Relaxed surfaces of Sc3MoO6 (R-3)

Miller indices refer to the conventional cell with roughly a = 9.0 Å, c = 10.6 Å. A slab's termination, or an adsorbate's site, needn't be the most stable one. Unless it was free, the lattice is the bulk crystal's, which may come from another functional.

A (21-31) slab with H added as an adsorbate (1 H, 12 Mo, 72 O and 36 Sc atoms, net moment 5 μB), relaxed in RPBE with the first 75 atoms held:
121
Lattice="12.5977 0 0 5.7548 13.9108 0 0 0 23.4455" pbc="T T F"
O 6.787 6.242 5.922
O 12.709 5.62 6.163
Mo 5.837 7.704 6.333
O 3.996 7.805 6.642
O 9.548 4.321 6.735
O 10.168 7.681 6.691
O 3.326 4.377 6.973
Sc 10.961 5.859 6.962
O 11.008 12.588 6.977
O 17.327 12.607 7.028
O 2.421 0.529 7.098
O 8.724 0.526 7.052
O 5.444 1.843 7.135
O 11.746 1.878 7.184
O 6.687 9.203 7.216
Sc 6.607 0.147 7.399
Sc 0.323 0.198 7.434
Sc 3.447 2.356 7.511
Sc 9.716 2.357 7.465
Sc 7.757 5.034 7.51
Sc 13.952 4.976 7.468
Mo 9.082 12.616 7.688
Mo 15.361 12.643 7.692
Sc 8.87 8.532 7.758
Sc 4.294 5.95 7.891
Sc 14.922 8.726 7.917
O 13.007 9.207 7.982
Sc 11.797 10.848 8.041
Sc 5.532 10.882 7.984
O 9.659 10.508 8.112
O 15.96 10.531 8.094
O 14.882 6.598 8.419
O 7.008 12.276 8.434
O 13.308 12.302 8.415
O 8.439 6.545 8.507
O 1.695 3.128 8.626
O 8.062 3.196 8.6
O 12.058 4.825 8.649
O 5.828 4.75 8.662
Mo 6.074 2.688 8.954
Mo 12.307 2.735 9.024
O 6.395 0.64 9.399
O 12.704 0.684 9.432
O 4.078 2.215 9.52
O 10.339 2.177 9.509
O 9.363 12.777 9.694
O 15.678 12.756 9.698
O 4.776 6.97 9.812
O 11.053 7.22 9.801
O 5.331 10.204 9.941
O 8.372 8.813 9.951
O 14.816 8.846 10.018
O 11.515 10.355 10.03
Sc 12.552 8.494 10.133
Sc 9.39 10.61 10.296
Sc 15.79 10.661 10.335
Sc 7.245 13.19 10.328
Sc 13.532 13.185 10.33
Sc 6.349 8.24 10.394
Mo 9.087 6.831 10.472
Mo 15.384 6.836 10.479
Sc 4.636 0.476 10.617
Sc 10.923 0.469 10.619
Sc 2.381 3.002 10.612
Sc 8.782 3.052 10.649
Sc 11.819 5.421 10.552
Sc 5.62 5.167 10.812
O 6.658 3.307 10.914
O 3.352 4.821 10.926
O 12.84 3.46 11.006
O 9.798 4.849 10.993
O 7.118 6.442 11.139
O 13.392 6.689 11.135
O 2.492 0.903 11.25
O 8.806 0.881 11.256
O 7.769 11.381 11.378
O 14.072 11.449 11.438
O 5.461 12.955 11.506
O 11.783 13.045 11.565
Mo 5.807 10.9 11.907
Mo 12.07 11.011 12.016
O 6.064 8.818 12.29
O 12.321 8.922 12.288
O 16.438 10.532 12.32
O 4.971 1.463 12.415
O 9.757 7.075 12.436
O 10.08 10.486 12.408
O 11.191 1.374 12.513
O 3.271 7.081 12.534
O 8.566 3.147 12.805
Sc 6.406 2.882 12.907
O 2.271 3.112 12.89
O 5.188 4.527 12.938
Sc 12.694 2.755 12.96
Sc 3.266 4.948 13.028
Sc 13.861 7.722 13.055
H 8.97 13.144 13.107
Mo 9.141 1.057 13.249
Sc 9.37 5.076 13.182
Mo 2.96 1.014 13.344
Sc 10.423 8.583 13.429
Sc 8.266 11.049 13.389
Sc 14.686 11.328 13.448
Sc 4.194 8.678 13.5
Sc 17.877 13.451 13.5
Sc 11.591 13.696 13.555
O 0.905 1.02 13.819
O 11.514 4.433 13.752
O 6.342 11.695 13.784
O 12.685 11.904 13.822
O 15.763 13.138 13.842
Sc 7.156 7.632 13.907
O 7.215 1.132 13.963
O 14.819 9.3 13.986
O 7.998 5.853 14.22
O 8.54 9.195 14.151
O 14.177 5.873 14.31
Mo 12.342 5.952 14.625
O 3.964 0.727 14.749
O 5.434 7.913 14.745
O 11.353 7.397 15.03

A (21-31) slab (12 Mo, 72 O and 36 Sc atoms), relaxed in RPBE with the first 75 atoms held:
120
Lattice="12.5977 0 0 5.7548 13.9108 0 0 0 23.4455" pbc="T T F"
O 6.787 6.242 5.922
O 12.709 5.62 6.163
Mo 5.837 7.704 6.333
O 3.996 7.805 6.642
O 9.548 4.321 6.735
O 10.168 7.681 6.691
O 3.326 4.377 6.973
Sc 10.961 5.859 6.962
O 11.008 12.588 6.977
O 17.327 12.607 7.028
O 2.421 0.529 7.098
O 8.724 0.526 7.052
O 5.444 1.843 7.135
O 11.746 1.878 7.184
O 6.687 9.203 7.216
Sc 6.607 0.147 7.399
Sc 0.323 0.198 7.434
Sc 3.447 2.356 7.511
Sc 9.716 2.357 7.465
Sc 7.757 5.034 7.51
Sc 13.952 4.976 7.468
Mo 9.082 12.616 7.688
Mo 15.361 12.643 7.692
Sc 8.87 8.532 7.758
Sc 4.294 5.95 7.891
Sc 14.922 8.726 7.917
O 13.007 9.207 7.982
Sc 11.797 10.848 8.041
Sc 5.532 10.882 7.984
O 9.659 10.508 8.112
O 15.96 10.531 8.094
O 14.882 6.598 8.419
O 7.008 12.276 8.434
O 13.308 12.302 8.415
O 8.439 6.545 8.507
O 1.695 3.128 8.626
O 8.062 3.196 8.6
O 12.058 4.825 8.649
O 5.828 4.75 8.662
Mo 6.074 2.688 8.954
Mo 12.307 2.735 9.024
O 6.395 0.64 9.399
O 12.704 0.684 9.432
O 4.078 2.215 9.52
O 10.339 2.177 9.509
O 9.363 12.777 9.694
O 15.678 12.756 9.698
O 4.776 6.97 9.812
O 11.053 7.22 9.801
O 5.331 10.204 9.941
O 8.372 8.813 9.951
O 14.816 8.846 10.018
O 11.515 10.355 10.03
Sc 12.552 8.494 10.133
Sc 9.39 10.61 10.296
Sc 15.79 10.661 10.335
Sc 7.245 13.19 10.328
Sc 13.532 13.185 10.33
Sc 6.349 8.24 10.394
Mo 9.087 6.831 10.472
Mo 15.384 6.836 10.479
Sc 4.636 0.476 10.617
Sc 10.923 0.469 10.619
Sc 2.381 3.002 10.612
Sc 8.782 3.052 10.649
Sc 11.819 5.421 10.552
Sc 5.62 5.167 10.812
O 6.658 3.307 10.914
O 3.352 4.821 10.926
O 12.84 3.46 11.006
O 9.798 4.849 10.993
O 7.118 6.442 11.139
O 13.392 6.689 11.135
O 2.492 0.903 11.25
O 8.806 0.881 11.256
O 14.096 11.449 11.429
O 7.834 11.482 11.441
O 5.465 12.979 11.515
O 11.772 13.026 11.546
Mo 5.863 10.928 11.923
Mo 12.097 10.978 11.989
O 6.111 8.838 12.296
O 12.348 8.917 12.276
O 10.111 10.467 12.346
O 16.476 10.534 12.322
O 9.74 7.117 12.437
O 4.862 1.363 12.53
O 11.163 1.39 12.511
O 3.292 7.059 12.536
O 2.212 3.132 12.849
O 8.514 3.158 12.834
Sc 6.376 2.813 12.903
Sc 12.637 2.782 12.961
O 5.167 4.455 12.961
Sc 3.252 4.936 13.03
Sc 13.872 7.713 13.05
Sc 9.304 5.135 13.188
Mo 2.813 1.029 13.255
Mo 9.094 1.055 13.261
Sc 10.413 8.632 13.434
Sc 14.722 11.304 13.438
Sc 4.217 8.686 13.481
Sc 8.453 11.306 13.482
Sc 11.56 13.513 13.548
Sc 17.846 13.462 13.514
O 11.487 4.466 13.727
O 6.424 11.785 13.767
O 12.724 11.819 13.815
O 15.748 13.136 13.845
O 0.844 1.053 13.913
O 9.445 13.139 13.89
O 7.164 1.072 13.962
Sc 7.208 7.807 13.987
O 14.843 9.284 13.973
O 8.624 9.342 14.211
O 14.188 5.842 14.316
O 8.007 5.987 14.255
Mo 12.351 5.961 14.612
O 5.462 8.048 14.787
O 11.408 7.433 15.011

A (21-31) slab with OH added as an adsorbate (1 H, 12 Mo, 73 O and 36 Sc atoms, net moment 5.1 μB), relaxed in r2SCAN with the first 75 atoms held:
122
Lattice="12.427 0 0 5.6993 13.73 0 0 0 23.3259" pbc="T T F"
Mo 5.791 7.85 6.158
O 12.515 5.813 6.373
O 6.141 6.008 6.479
O 3.999 7.786 6.735
O 9.631 7.506 6.76
O 10.891 12.45 6.938
O 3.281 4.321 6.969
O 9.435 4.476 7.048
O 17.12 12.516 6.985
O 2.36 0.576 7.08
O 8.6 0.604 7.075
O 6.681 9.311 7.089
O 5.332 1.824 7.151
O 11.585 1.937 7.201
Sc 10.829 5.997 7.303
Sc 6.522 0.182 7.369
Sc 0.31 0.265 7.416
Sc 3.364 2.332 7.523
Sc 9.581 2.432 7.506
Sc 13.761 4.967 7.527
Mo 8.971 12.482 7.641
Mo 15.163 12.511 7.624
Sc 7.583 5.096 7.703
Sc 4.347 5.81 7.747
Sc 8.589 8.593 7.85
Sc 14.774 8.608 7.84
O 12.826 9.065 7.909
Sc 5.47 10.82 7.935
O 15.754 10.432 8.022
Sc 11.67 10.737 7.964
O 9.541 10.443 8.09
O 13.157 12.151 8.341
O 14.786 6.523 8.36
O 6.938 12.172 8.395
O 1.686 3.107 8.645
O 7.905 3.164 8.599
O 11.981 4.771 8.74
O 7.706 6.793 8.736
O 5.712 4.666 8.783
Mo 5.956 2.64 8.967
Mo 12.143 2.732 9.057
O 6.306 0.614 9.357
O 12.53 0.688 9.405
O 10.184 2.133 9.479
O 3.992 2.172 9.514
O 10.87 7.056 9.455
O 15.502 12.596 9.608
O 9.262 12.671 9.631
O 4.776 6.87 9.758
O 5.297 10.044 9.82
Sc 12.409 8.366 9.946
O 14.617 8.736 9.907
O 11.424 10.239 9.922
O 8.39 8.787 10.035
Sc 6.33 8.101 10.235
Sc 15.596 10.521 10.228
Sc 13.38 13.016 10.245
Sc 9.347 10.565 10.255
Sc 7.177 13.057 10.272
Mo 8.972 6.752 10.414
Mo 15.203 6.752 10.4
Sc 10.777 0.436 10.562
Sc 4.576 0.476 10.585
Sc 8.612 2.935 10.577
Sc 2.364 2.976 10.601
Sc 11.634 5.402 10.608
O 9.569 4.718 10.805
O 6.534 3.261 10.905
O 3.345 4.765 10.909
Sc 5.548 5.132 10.868
O 12.658 3.452 11.021
O 13.202 6.639 11.025
O 8.692 0.822 11.201
O 2.454 0.898 11.224
O 7.082 6.441 11.383
O 13.926 11.283 11.3
O 7.786 11.359 11.365
O 5.418 12.796 11.414
O 11.621 12.805 11.443
Mo 5.823 10.766 11.777
Mo 11.987 10.812 11.896
O 10.172 6.802 12.06
O 5.989 8.738 12.108
O 12.244 8.861 12.05
O 10.089 10.327 12.249
O 16.271 10.401 12.18
O 3.22 6.98 12.43
O 4.838 1.318 12.461
O 11.018 1.303 12.473
O 8.403 3.055 12.75
O 2.249 3.052 12.793
Sc 6.3 2.765 12.863
O 5.151 4.426 12.914
Sc 9.294 4.981 12.927
Sc 12.514 2.706 13.014
Sc 3.198 4.893 12.981
Sc 13.611 7.633 13.116
Mo 2.813 0.986 13.197
Mo 8.997 1.014 13.192
Sc 10.401 8.341 13.231
O 11.226 4.436 13.299
Sc 4.2 8.522 13.307
Sc 14.629 11.125 13.285
Sc 8.371 11.066 13.352
Sc 17.64 13.225 13.406
Sc 11.407 13.329 13.431
Sc 7.137 7.556 13.579
O 6.37 11.543 13.632
O 12.572 11.584 13.606
O 15.567 12.897 13.743
O 0.895 0.884 13.801
O 8.539 9.072 13.84
O 9.381 12.886 13.767
O 7.059 1.01 13.884
O 14.684 9.177 13.862
O 14.047 5.779 14.079
O 8.341 6.086 14.111
O 11.879 7.372 14.261
O 5.437 7.718 14.491
Mo 12.254 5.405 14.629
O 12.582 3.36 15.038
H 13.272 3.038 15.621

A (21-31) slab with OH added as an adsorbate (1 H, 12 Mo, 73 O and 36 Sc atoms, net moment 3 μB), relaxed in r2SCAN with the first 75 atoms held:
122
Lattice="12.427 0 0 5.6993 13.73 0 0 0 23.3259" pbc="T T F"
Mo 5.791 7.85 6.158
O 12.515 5.813 6.373
O 6.141 6.008 6.479
O 3.999 7.786 6.735
O 9.631 7.506 6.76
O 10.891 12.45 6.938
O 3.281 4.321 6.969
O 9.435 4.476 7.048
O 17.12 12.516 6.985
O 2.36 0.576 7.08
O 8.6 0.604 7.075
O 6.681 9.311 7.089
O 5.332 1.824 7.151
O 11.585 1.937 7.201
Sc 10.829 5.997 7.303
Sc 6.522 0.182 7.369
Sc 0.31 0.265 7.416
Sc 3.364 2.332 7.523
Sc 9.581 2.432 7.506
Sc 13.761 4.967 7.527
Mo 8.971 12.482 7.641
Mo 15.163 12.511 7.624
Sc 7.583 5.096 7.703
Sc 4.347 5.81 7.747
Sc 8.589 8.593 7.85
Sc 14.774 8.608 7.84
O 12.826 9.065 7.909
Sc 5.47 10.82 7.935
O 15.754 10.432 8.022
Sc 11.67 10.737 7.964
O 9.541 10.443 8.09
O 13.157 12.151 8.341
O 14.786 6.523 8.36
O 6.938 12.172 8.395
O 1.686 3.107 8.645
O 7.905 3.164 8.599
O 11.981 4.771 8.74
O 7.706 6.793 8.736
O 5.712 4.666 8.783
Mo 5.956 2.64 8.967
Mo 12.143 2.732 9.057
O 6.306 0.614 9.357
O 12.53 0.688 9.405
O 10.184 2.133 9.479
O 3.992 2.172 9.514
O 10.87 7.056 9.455
O 15.502 12.596 9.608
O 9.262 12.671 9.631
O 4.776 6.87 9.758
O 5.297 10.044 9.82
Sc 12.409 8.366 9.946
O 14.617 8.736 9.907
O 11.424 10.239 9.922
O 8.39 8.787 10.035
Sc 6.33 8.101 10.235
Sc 15.596 10.521 10.228
Sc 13.38 13.016 10.245
Sc 9.347 10.565 10.255
Sc 7.177 13.057 10.272
Mo 8.972 6.752 10.414
Mo 15.203 6.752 10.4
Sc 10.777 0.436 10.562
Sc 4.576 0.476 10.585
Sc 8.612 2.935 10.577
Sc 2.364 2.976 10.601
Sc 11.634 5.402 10.608
O 9.569 4.718 10.805
O 6.534 3.261 10.905
O 3.345 4.765 10.909
Sc 5.548 5.132 10.868
O 12.658 3.452 11.021
O 13.202 6.639 11.025
O 8.692 0.822 11.201
O 2.454 0.898 11.224
O 7.082 6.441 11.383
O 7.755 11.339 11.343
O 13.955 11.314 11.316
O 5.422 12.798 11.427
O 11.662 12.888 11.478
Mo 5.795 10.753 11.783
Mo 11.984 10.867 11.861
O 12.172 8.832 12.009
O 10.211 6.738 12.107
O 5.942 8.711 12.099
O 16.257 10.371 12.183
O 10.042 10.331 12.251
O 11.038 1.332 12.44
O 4.847 1.367 12.459
O 3.069 6.885 12.531
O 2.229 3.041 12.724
O 8.448 3.063 12.745
Sc 12.528 2.672 12.878
Sc 6.315 2.784 12.884
O 5.16 4.455 12.897
Sc 9.407 4.918 13.006
Sc 13.552 7.728 12.95
Sc 3.233 4.827 13.051
Mo 9.013 1.02 13.187
Sc 10.359 8.398 13.157
Mo 2.902 1.069 13.261
Sc 4.147 8.482 13.293
Sc 8.339 11.037 13.3
Sc 14.589 11.163 13.306
Sc 17.668 13.244 13.413
Sc 7.094 7.463 13.518
Sc 11.455 13.347 13.456
O 11.44 4.329 13.634
O 6.364 11.552 13.636
O 9.291 12.953 13.58
O 12.606 11.681 13.681
O 15.61 12.92 13.737
O 0.895 0.972 13.794
O 8.503 8.995 13.775
O 14.646 9.176 13.829
O 7.095 1.044 13.872
O 8.273 5.948 14.048
O 11.913 7.378 14.34
O 5.395 7.636 14.436
Mo 12.565 5.634 14.505
O 14.233 5.085 14.727
O 3.558 1.924 14.863
H 2.889 2.232 15.486

A (21-31) slab with OH added as an adsorbate (1 H, 12 Mo, 73 O and 36 Sc atoms, net moment 3 μB), relaxed in r2SCAN with the first 75 atoms held:
122
Lattice="12.427 0 0 5.6993 13.73 0 0 0 23.3259" pbc="T T F"
Mo 5.791 7.85 6.158
O 12.515 5.813 6.373
O 6.141 6.008 6.479
O 3.999 7.786 6.735
O 9.631 7.506 6.76
O 10.891 12.45 6.938
O 3.281 4.321 6.969
O 9.435 4.476 7.048
O 17.12 12.516 6.985
O 2.36 0.576 7.08
O 8.6 0.604 7.075
O 6.681 9.311 7.089
O 5.332 1.824 7.151
O 11.585 1.937 7.201
Sc 10.829 5.997 7.303
Sc 6.522 0.182 7.369
Sc 0.31 0.265 7.416
Sc 3.364 2.332 7.523
Sc 9.581 2.432 7.506
Sc 13.761 4.967 7.527
Mo 8.971 12.482 7.641
Mo 15.163 12.511 7.624
Sc 7.583 5.096 7.703
Sc 4.347 5.81 7.747
Sc 8.589 8.593 7.85
Sc 14.774 8.608 7.84
O 12.826 9.065 7.909
Sc 5.47 10.82 7.935
O 15.754 10.432 8.022
Sc 11.67 10.737 7.964
O 9.541 10.443 8.09
O 13.157 12.151 8.341
O 14.786 6.523 8.36
O 6.938 12.172 8.395
O 1.686 3.107 8.645
O 7.905 3.164 8.599
O 11.981 4.771 8.74
O 7.706 6.793 8.736
O 5.712 4.666 8.783
Mo 5.956 2.64 8.967
Mo 12.143 2.732 9.057
O 6.306 0.614 9.357
O 12.53 0.688 9.405
O 10.184 2.133 9.479
O 3.992 2.172 9.514
O 10.87 7.056 9.455
O 15.502 12.596 9.608
O 9.262 12.671 9.631
O 4.776 6.87 9.758
O 5.297 10.044 9.82
Sc 12.409 8.366 9.946
O 14.617 8.736 9.907
O 11.424 10.239 9.922
O 8.39 8.787 10.035
Sc 6.33 8.101 10.235
Sc 15.596 10.521 10.228
Sc 13.38 13.016 10.245
Sc 9.347 10.565 10.255
Sc 7.177 13.057 10.272
Mo 8.972 6.752 10.414
Mo 15.203 6.752 10.4
Sc 10.777 0.436 10.562
Sc 4.576 0.476 10.585
Sc 8.612 2.935 10.577
Sc 2.364 2.976 10.601
Sc 11.634 5.402 10.608
O 9.569 4.718 10.805
O 6.534 3.261 10.905
O 3.345 4.765 10.909
Sc 5.548 5.132 10.868
O 12.658 3.452 11.021
O 13.202 6.639 11.025
O 8.692 0.822 11.201
O 2.454 0.898 11.224
O 7.082 6.441 11.383
O 13.948 11.318 11.313
O 7.772 11.342 11.359
O 5.42 12.81 11.435
O 11.617 12.881 11.521
Mo 5.809 10.772 11.772
Mo 11.983 10.86 11.882
O 12.263 8.822 12.04
O 10.217 6.691 12.116
O 5.992 8.737 12.11
O 10.035 10.23 12.207
O 16.269 10.394 12.175
O 11.032 1.324 12.445
O 4.801 1.396 12.407
O 3.187 7 12.439
O 8.428 3.027 12.726
O 2.212 3.127 12.792
Sc 12.46 2.679 12.875
Sc 6.288 2.765 12.868
O 5.153 4.469 12.898
Sc 9.362 4.86 12.989
Sc 3.231 4.956 12.984
Sc 13.64 7.695 13.045
Sc 10.414 8.37 13.128
Mo 8.996 1.003 13.189
Mo 2.854 1.251 13.349
Sc 4.206 8.543 13.312
Sc 8.322 10.776 13.32
Sc 14.598 11.175 13.306
Sc 17.68 13.221 13.414
Sc 7.085 7.351 13.501
O 6.372 11.539 13.646
Sc 11.416 13.335 13.551
O 12.658 11.714 13.667
O 15.639 12.917 13.742
O 0.912 1.028 13.775
O 11.272 4.135 13.817
O 8.52 8.825 13.773
O 7.08 1.037 13.867
O 14.685 9.181 13.853
O 14.025 5.733 14.134
O 8.218 5.822 14.067
O 9.65 12.099 14.166
O 11.855 7.469 14.39
O 5.402 7.59 14.428
Mo 12.207 5.643 14.498
O 3.876 0.901 14.725
H 9.281 12.681 14.845

A (21-31) slab with OH added as an adsorbate (1 H, 12 Mo, 73 O and 36 Sc atoms, net moment 5 μB), relaxed in r2SCAN with the first 75 atoms held:
122
Lattice="12.427 0 0 5.6993 13.73 0 0 0 23.3259" pbc="T T F"
Mo 5.791 7.85 6.158
O 12.515 5.813 6.373
O 6.141 6.008 6.479
O 3.999 7.786 6.735
O 9.631 7.506 6.76
O 10.891 12.45 6.938
O 3.281 4.321 6.969
O 9.435 4.476 7.048
O 17.12 12.516 6.985
O 2.36 0.576 7.08
O 8.6 0.604 7.075
O 6.681 9.311 7.089
O 5.332 1.824 7.151
O 11.585 1.937 7.201
Sc 10.829 5.997 7.303
Sc 6.522 0.182 7.369
Sc 0.31 0.265 7.416
Sc 3.364 2.332 7.523
Sc 9.581 2.432 7.506
Sc 13.761 4.967 7.527
Mo 8.971 12.482 7.641
Mo 15.163 12.511 7.624
Sc 7.583 5.096 7.703
Sc 4.347 5.81 7.747
Sc 8.589 8.593 7.85
Sc 14.774 8.608 7.84
O 12.826 9.065 7.909
Sc 5.47 10.82 7.935
O 15.754 10.432 8.022
Sc 11.67 10.737 7.964
O 9.541 10.443 8.09
O 13.157 12.151 8.341
O 14.786 6.523 8.36
O 6.938 12.172 8.395
O 1.686 3.107 8.645
O 7.905 3.164 8.599
O 11.981 4.771 8.74
O 7.706 6.793 8.736
O 5.712 4.666 8.783
Mo 5.956 2.64 8.967
Mo 12.143 2.732 9.057
O 6.306 0.614 9.357
O 12.53 0.688 9.405
O 10.184 2.133 9.479
O 3.992 2.172 9.514
O 10.87 7.056 9.455
O 15.502 12.596 9.608
O 9.262 12.671 9.631
O 4.776 6.87 9.758
O 5.297 10.044 9.82
Sc 12.409 8.366 9.946
O 14.617 8.736 9.907
O 11.424 10.239 9.922
O 8.39 8.787 10.035
Sc 6.33 8.101 10.235
Sc 15.596 10.521 10.228
Sc 13.38 13.016 10.245
Sc 9.347 10.565 10.255
Sc 7.177 13.057 10.272
Mo 8.972 6.752 10.414
Mo 15.203 6.752 10.4
Sc 10.777 0.436 10.562
Sc 4.576 0.476 10.585
Sc 8.612 2.935 10.577
Sc 2.364 2.976 10.601
Sc 11.634 5.402 10.608
O 9.569 4.718 10.805
O 6.534 3.261 10.905
O 3.345 4.765 10.909
Sc 5.548 5.132 10.868
O 12.658 3.452 11.021
O 13.202 6.639 11.025
O 8.692 0.822 11.201
O 2.454 0.898 11.224
O 7.082 6.441 11.383
O 13.956 11.315 11.315
O 7.766 11.337 11.355
O 5.42 12.805 11.431
O 11.641 12.871 11.493
Mo 5.801 10.768 11.774
Mo 11.995 10.852 11.873
O 12.24 8.815 12.038
O 10.203 6.71 12.116
O 5.979 8.732 12.107
O 10.041 10.295 12.238
O 16.267 10.394 12.181
O 11.016 1.328 12.432
O 4.845 1.359 12.424
O 3.182 6.997 12.442
O 8.422 3.041 12.73
O 2.192 3.133 12.819
Sc 12.46 2.681 12.887
Sc 6.281 2.776 12.876
O 5.148 4.472 12.895
Sc 3.218 4.944 12.991
Sc 9.35 4.879 12.988
Sc 13.63 7.688 13.041
Sc 10.397 8.388 13.13
Mo 9.003 1.016 13.186
Sc 4.196 8.54 13.313
Sc 8.306 10.855 13.305
Sc 14.6 11.174 13.306
Mo 2.864 1.262 13.371
Sc 17.676 13.242 13.41
Sc 7.087 7.395 13.51
Sc 11.477 13.361 13.484
O 6.362 11.544 13.645
O 12.642 11.702 13.672
O 15.627 12.924 13.74
O 0.866 1.036 13.762
O 11.256 4.155 13.812
O 8.509 8.901 13.778
O 14.673 9.182 13.848
O 7.092 1.056 13.89
O 9.451 12.542 13.965
O 14 5.749 14.124
O 8.238 5.878 14.073
O 11.833 7.491 14.397
O 5.407 7.621 14.441
Mo 12.182 5.662 14.5
H 9.191 12.924 14.815
O 3.735 1.312 14.853

A (21-31) slab (12 Mo, 72 O and 36 Sc atoms), relaxed in r2SCAN with the first 75 atoms held:
120
Lattice="12.427 0 0 5.6993 13.73 0 0 0 23.3259" pbc="T T F"
Mo 5.791 7.85 6.158
O 12.515 5.813 6.373
O 6.141 6.008 6.479
O 3.999 7.786 6.735
O 9.631 7.506 6.76
O 10.891 12.45 6.938
O 3.281 4.321 6.969
O 9.435 4.476 7.048
O 17.12 12.516 6.985
O 2.36 0.576 7.08
O 8.6 0.604 7.075
O 6.681 9.311 7.089
O 5.332 1.824 7.151
O 11.585 1.937 7.201
Sc 10.829 5.997 7.303
Sc 6.522 0.182 7.369
Sc 0.31 0.265 7.416
Sc 3.364 2.332 7.523
Sc 9.581 2.432 7.506
Sc 13.761 4.967 7.527
Mo 8.971 12.482 7.641
Mo 15.163 12.511 7.624
Sc 7.583 5.096 7.703
Sc 4.347 5.81 7.747
Sc 8.589 8.593 7.85
Sc 14.774 8.608 7.84
O 12.826 9.065 7.909
Sc 5.47 10.82 7.935
O 15.754 10.432 8.022
Sc 11.67 10.737 7.964
O 9.541 10.443 8.09
O 13.157 12.151 8.341
O 14.786 6.523 8.36
O 6.938 12.172 8.395
O 1.686 3.107 8.645
O 7.905 3.164 8.599
O 11.981 4.771 8.74
O 7.706 6.793 8.736
O 5.712 4.666 8.783
Mo 5.956 2.64 8.967
Mo 12.143 2.732 9.057
O 6.306 0.614 9.357
O 12.53 0.688 9.405
O 10.184 2.133 9.479
O 3.992 2.172 9.514
O 10.87 7.056 9.455
O 15.502 12.596 9.608
O 9.262 12.671 9.631
O 4.776 6.87 9.758
O 5.297 10.044 9.82
Sc 12.409 8.366 9.946
O 14.617 8.736 9.907
O 11.424 10.239 9.922
O 8.39 8.787 10.035
Sc 6.33 8.101 10.235
Sc 15.596 10.521 10.228
Sc 13.38 13.016 10.245
Sc 9.347 10.565 10.255
Sc 7.177 13.057 10.272
Mo 8.972 6.752 10.414
Mo 15.203 6.752 10.4
Sc 10.777 0.436 10.562
Sc 4.576 0.476 10.585
Sc 8.612 2.935 10.577
Sc 2.364 2.976 10.601
Sc 11.634 5.402 10.608
O 9.569 4.718 10.805
O 6.534 3.261 10.905
O 3.345 4.765 10.909
Sc 5.548 5.132 10.868
O 12.658 3.452 11.021
O 13.202 6.639 11.025
O 8.692 0.822 11.201
O 2.454 0.898 11.224
O 7.082 6.441 11.383
O 13.968 11.32 11.317
O 7.775 11.365 11.358
O 5.425 12.81 11.429
O 11.65 12.879 11.472
Mo 5.815 10.768 11.782
Mo 12.003 10.853 11.861
O 12.246 8.825 12.033
O 10.246 6.71 12.091
O 5.982 8.73 12.103
O 10.056 10.334 12.233
O 16.273 10.389 12.187
O 11.02 1.328 12.439
O 4.804 1.347 12.486
O 3.179 6.981 12.45
O 8.417 3.058 12.74
O 2.21 3.07 12.804
Sc 12.491 2.675 12.901
Sc 6.288 2.763 12.861
O 5.134 4.435 12.912
Sc 3.19 4.897 12.978
Sc 9.37 4.906 12.985
Sc 13.619 7.69 13.065
Sc 10.376 8.404 13.129
Mo 2.801 0.994 13.206
Mo 8.989 1.02 13.191
Sc 4.2 8.529 13.305
Sc 8.377 11.065 13.329
Sc 14.594 11.163 13.307
Sc 17.647 13.233 13.419
Sc 7.129 7.501 13.537
Sc 11.436 13.312 13.46
O 6.373 11.563 13.637
O 11.283 4.192 13.746
O 12.624 11.668 13.682
O 15.596 12.922 13.748
O 0.843 0.981 13.844
O 8.524 9.022 13.787
O 9.359 12.898 13.754
O 7.068 1.044 13.886
O 14.677 9.172 13.858
O 13.964 5.719 14.074
O 8.33 5.992 14.076
O 11.824 7.494 14.343
O 5.441 7.682 14.463
Mo 12.176 5.654 14.67
